Relaxed surfaces of LiLa3MnO7 (P21/m)

Miller indices refer to the conventional cell with roughly a = 5.6 Å, b = 5.4 Å, c = 10.5 Å, beta = 105.3°. A slab's termination, or an adsorbate's site, needn't be the most stable one. Unless it was free, the lattice is the bulk crystal's, which may come from another functional.

A (001) slab (24 La, 8 Li, 8 Mn and 56 O atoms), relaxed in r2SCAN+U:
96
Lattice="7.6772 0 0 -0.1105 7.6764 0 0 0 34.1621" pbc="T T F"
O 6.587 3.277 7.721
O 2.678 7.113 7.722
O 3.021 2.749 8.055
O 6.801 6.587 8.053
La 1.001 0.762 8.309
La 4.588 0.805 8.301
La 4.797 4.591 8.31
La 0.705 4.654 8.302
O 0.959 2.565 9.824
O 4.741 6.402 9.82
O 6.367 0.882 9.862
O 2.475 4.72 9.868
Mn 2.8 2.883 10.021
Mn 6.582 6.722 10.019
Li 6.677 2.807 10.106
Li 2.78 6.646 10.106
O 3.107 1.013 10.157
O 4.672 3.165 10.19
O 6.89 4.852 10.156
O 0.776 7.004 10.187
O 2.604 3.003 11.868
O 6.385 6.843 11.866
La 1 0.997 12.012
La 4.83 0.986 11.992
La 0.936 4.821 11.993
La 4.781 4.837 12.012
O 6.89 2.72 12.086
O 2.995 6.56 12.086
O 2.887 0.901 13.824
O 4.846 2.846 13.78
O 6.671 4.739 13.822
O 0.951 6.684 13.78
Li 2.846 2.9 13.86
Mn 6.718 2.868 13.917
Mn 2.824 6.706 13.917
Li 6.629 6.739 13.859
O 6.731 1.013 14.071
O 0.89 2.915 14.115
O 2.837 4.851 14.07
O 4.673 6.753 14.115
La 0.977 0.938 15.611
La 4.747 1.034 15.607
La 4.76 4.776 15.611
La 0.853 4.872 15.606
O 6.56 2.985 15.994
O 2.666 6.823 15.994
O 3.098 2.725 16.2
O 6.881 6.562 16.2
O 0.804 1.202 17.897
O 4.588 5.041 17.898
O 4.908 0.828 18.104
O 1.013 4.666 18.104
La 6.767 2.827 18.492
La 2.831 2.893 18.487
La 2.873 6.665 18.492
La 6.614 6.731 18.487
O 2.934 0.972 20.027
O 4.81 2.835 19.981
O 6.717 4.81 20.029
O 0.915 6.673 19.981
Li 0.984 0.952 20.238
Mn 4.789 0.986 20.181
Mn 0.896 4.824 20.181
Li 4.767 4.791 20.237
O 6.661 0.965 20.274
O 0.9 2.951 20.32
O 2.767 4.804 20.272
O 4.684 6.79 20.32
O 4.64 1.158 22.012
O 0.749 4.995 22.012
La 2.89 2.918 22.086
La 6.715 2.908 22.106
La 2.825 6.747 22.107
La 6.676 6.753 22.087
O 1.09 0.707 22.232
O 4.87 4.548 22.23
O 6.77 1.185 23.943
O 1.222 2.78 23.909
O 2.875 5.024 23.941
O 5.004 6.621 23.905
Li 4.729 0.945 23.991
Li 0.835 4.778 23.991
Mn 0.967 0.904 24.079
Mn 4.749 4.745 24.077
O 2.808 0.606 24.237
O 6.591 4.447 24.228
O 4.459 2.9 24.275
O 0.563 6.735 24.281
La 6.552 2.677 25.796
La 2.655 2.913 25.789
La 2.642 6.5 25.798
La 6.426 6.769 25.788
O 0.829 1.123 26.045
O 4.612 4.965 26.042
O 5.2 0.865 26.378
O 1.304 4.68 26.376

A (011) slab (36 La, 12 Li, 12 Mn and 84 O atoms), relaxed in r2SCAN+U:
144
Lattice="10.9351 0 0 -2.7394 11.4579 0 0 0 29.3036" pbc="T T F"
Li -0.039 7.259 8.117
Li 5.428 7.259 8.117
La 2.904 1.807 8.223
La 8.372 1.807 8.223
O 1.361 11.1 8.478
O 6.829 11.1 8.478
O -1.278 11.446 8.509
O 4.189 11.447 8.509
O -0.402 2.374 8.571
O 5.066 2.374 8.571
O -0.327 8.918 8.76
O 5.14 8.918 8.759
O -1.355 6.29 8.854
O 4.113 6.289 8.854
O 1.441 6.721 9.009
O 6.909 6.721 9.009
La 2.713 8.93 8.962
La 8.18 8.93 8.962
O 2.506 3.955 9.369
O 7.974 3.955 9.369
La 0.032 4.406 9.502
La 5.499 4.406 9.502
Mn -0.042 10.55 9.531
Mn 5.425 10.55 9.531
Mn 2.765 5.902 10.058
Mn 8.232 5.902 10.058
La -0.008 0.663 10.378
La 5.46 0.663 10.378
O 2.895 0.989 10.577
O 8.363 0.989 10.577
O 1.255 9.818 10.739
O 6.722 9.818 10.739
O -1.39 10.123 10.806
O 4.077 10.123 10.805
O 3.006 7.548 10.938
O 8.474 7.548 10.939
La -0.001 7.589 11.128
La 5.467 7.589 11.128
O 4.038 5.188 11.27
O 9.506 5.188 11.27
O 1.422 5.474 11.366
O 6.889 5.474 11.366
O 0.266 2.683 11.55
O 5.733 2.684 11.55
La 2.653 3.19 11.776
La 8.12 3.19 11.777
Li 2.743 9.334 12.021
Li 8.211 9.334 12.021
Li -0.015 4.69 12.597
Li 5.452 4.69 12.597
La 0.079 10.818 12.758
La 5.547 10.818 12.758
O 2.432 11.315 13.08
O 7.899 11.315 13.08
O 1.329 8.549 13.164
O 6.796 8.549 13.164
O -1.305 8.842 13.258
O 4.162 8.842 13.258
O -0.257 6.45 13.505
La 2.73 6.357 13.45
O 5.21 6.45 13.505
La 8.197 6.357 13.45
O 4.073 3.87 13.714
O 9.54 3.87 13.714
O 1.447 4.151 13.826
O 6.914 4.151 13.826
O 2.558 1.562 13.966
O 8.026 1.562 13.966
La 0.024 1.897 14.135
La 5.492 1.897 14.135
Mn -0.028 8.056 14.365
Mn 5.44 8.056 14.365
Mn 2.756 3.402 14.938
Mn 8.223 3.402 14.938
La 2.704 9.561 15.168
La 8.171 9.561 15.168
O 0.17 9.896 15.338
O 5.638 9.896 15.338
O 1.281 7.307 15.477
O 6.749 7.307 15.477
O -1.345 7.588 15.59
O 4.123 7.588 15.59
O 2.985 5.008 15.798
O 8.453 5.008 15.799
La -0.002 5.101 15.853
La 5.466 5.101 15.853
O 4.034 2.616 16.046
O 9.501 2.616 16.046
O 1.4 2.909 16.14
O 6.867 2.909 16.14
O 0.296 0.143 16.223
O 5.764 0.143 16.223
La 2.649 0.64 16.545
La 8.116 0.64 16.545
Li 2.743 6.768 16.706
Li 8.211 6.768 16.706
Li -0.015 2.124 17.283
Li 5.453 2.124 17.283
La 0.075 8.268 17.527
La 5.543 8.268 17.527
O 2.462 8.774 17.754
O 7.93 8.774 17.754
O 1.307 5.983 17.937
O 6.774 5.983 17.937
O -1.31 6.269 18.034
O 4.157 6.269 18.034
La 2.729 3.869 18.176
La 8.196 3.869 18.176
O -0.278 3.91 18.365
O 5.19 3.91 18.365
O 4.118 1.335 18.498
O 9.586 1.335 18.498
O 1.474 1.64 18.565
O 6.941 1.64 18.565
O -0.167 10.469 18.726
O 5.3 10.469 18.726
La 2.736 10.795 18.925
La 8.203 10.794 18.925
Mn -0.036 5.556 19.246
Mn 5.431 5.556 19.246
Mn 2.771 0.907 19.773
Mn 8.238 0.907 19.773
La 2.696 7.052 19.801
La 8.164 7.052 19.802
O 0.222 7.503 19.934
O 5.689 7.503 19.934
La 0.015 2.527 20.342
La 5.483 2.527 20.342
O 1.287 4.737 20.295
O 6.754 4.737 20.294
O 4.083 5.168 20.449
O 9.55 5.168 20.449
O 3.055 2.54 20.544
O 8.523 2.54 20.544
O 3.13 9.084 20.732
O 8.598 9.084 20.732
O 4.006 0.012 20.794
O 9.474 0.011 20.795
O 1.367 0.358 20.825
O 6.834 0.358 20.825
La -0.176 9.651 21.081
La 5.291 9.651 21.081
Li 2.768 4.199 21.186
Li 8.235 4.199 21.186

A (10-2) slab (36 La, 12 Li, 12 Mn and 84 O atoms), relaxed in r2SCAN+U:
144
Lattice="10.7788 0 0 -5.3894 13.0156 0 0 0 28.6057" pbc="T T F"
Li 1.313 5.894 8.128
Li 6.703 5.894 8.128
O 0.016 4.838 8.72
O 5.405 4.838 8.72
O 3.859 2.562 8.851
O 9.249 2.562 8.851
O 2.742 5.116 8.852
O 8.132 5.116 8.852
La 1.381 2.904 8.98
La 6.771 2.904 8.98
O 1.119 7.307 9.208
O 6.51 7.306 9.209
O -2.692 9.499 9.197
O 2.698 9.498 9.197
O 0.024 9.745 9.249
O 5.413 9.743 9.249
La -3.88 11.634 9.152
La 1.514 11.634 9.151
La -1.379 7.361 9.29
La 4.012 7.361 9.29
Mn -1.342 4.204 9.801
Mn 4.048 4.204 9.801
O 1.104 0.763 9.922
O 6.495 0.762 9.921
O -1.731 12.097 9.862
O 3.663 12.096 9.861
Mn 1.3 8.831 10.196
Mn 6.69 8.83 10.197
La 4.087 1.14 10.765
La 9.477 1.14 10.765
O -0.014 3.403 10.95
O 5.376 3.402 10.949
O 2.685 3.515 10.999
O 8.074 3.516 10.999
O -1.203 5.711 10.953
O 4.187 5.711 10.954
La 1.325 5.664 11.189
La 6.714 5.664 11.189
La -1.371 10.226 11.243
La 4.019 10.225 11.244
O -2.774 8.009 11.312
O 2.615 8.008 11.312
O -0.025 8.168 11.372
O 5.364 8.167 11.373
O -3.993 10.577 11.396
O 1.399 10.577 11.396
Li 1.355 2.522 12.159
Li 6.745 2.522 12.159
Li -1.352 7.117 12.376
Li 4.037 7.116 12.376
O -0.001 1.352 12.899
O 2.752 1.357 12.854
O 5.388 1.352 12.898
O 8.141 1.357 12.854
O -1.316 11.965 13.023
O 4.073 11.965 13.023
La -4.025 12.36 13.149
La 1.365 12.36 13.149
La -1.344 3.927 13.158
La 4.045 3.927 13.158
O 0.035 6.131 13.418
O 2.666 6.106 13.424
O 5.424 6.131 13.418
O 8.055 6.106 13.424
La 1.346 8.434 13.422
La 6.735 8.434 13.423
O 1.334 3.82 13.607
O 6.723 3.82 13.607
Mn 4.055 0.722 14.033
Mn 9.445 0.721 14.033
O -1.376 8.738 13.966
O 4.013 8.738 13.965
Mn 1.334 5.409 14.572
Mn 6.724 5.408 14.573
O -4.013 10.408 14.64
O 1.376 10.408 14.64
O 4.055 2.31 14.999
O 9.445 2.31 14.999
O 2.723 0.024 15.182
O 5.355 -0.001 15.188
O 8.113 0.024 15.182
La -1.346 10.712 15.183
La 4.044 10.711 15.183
O 5.354 13.014 15.188
La 1.344 2.203 15.447
La 6.733 2.203 15.448
La -1.365 6.786 15.457
La 4.025 6.786 15.457
O 1.317 7.181 15.583
O 6.706 7.18 15.583
O 0.001 4.778 15.707
O 5.391 4.778 15.708
O 2.637 4.773 15.751
O 8.027 4.773 15.752
Li -4.037 12.029 16.229
Li 1.352 12.03 16.229
Li -1.355 3.608 16.447
Li 4.034 3.608 16.447
O -1.397 8.568 17.21
O 3.991 8.568 17.21
O 0.025 10.979 17.233
O 5.415 10.978 17.233
O -2.615 11.137 17.293
O 2.775 11.137 17.294
La 4.064 0.466 17.417
La 9.454 0.466 17.417
La 1.371 8.921 17.361
La 6.761 8.92 17.363
O 2.705 2.614 17.607
O 8.094 2.615 17.607
O 1.203 0.419 17.652
O 6.592 0.419 17.652
O 0.014 2.727 17.656
O 5.403 2.728 17.657
La 1.302 4.99 17.84
La 6.691 4.99 17.841
Mn -1.301 10.315 18.409
Mn 4.089 10.315 18.409
O -1.104 5.367 18.684
O 4.284 5.368 18.684
O 1.726 7.05 18.744
O 7.121 7.049 18.744
Mn 1.342 1.926 18.804
Mn 6.731 1.926 18.805
La -4.011 11.785 19.316
La 1.378 11.785 19.316
O -0.023 9.403 19.357
O 5.365 9.4 19.357
O -2.698 9.647 19.408
O 2.691 9.647 19.409
O -1.12 11.839 19.397
O 4.271 11.838 19.397
La -1.51 7.511 19.454
La 3.876 7.512 19.455
La 4.008 3.226 19.625
La 9.398 3.226 19.626
O 2.647 1.014 19.754
O 8.037 1.014 19.753
O 1.53 3.568 19.754
O 6.92 3.568 19.755
O -0.016 1.292 19.885
O 5.374 1.292 19.886
Li 4.076 0.236 20.478
Li 9.465 0.236 20.478
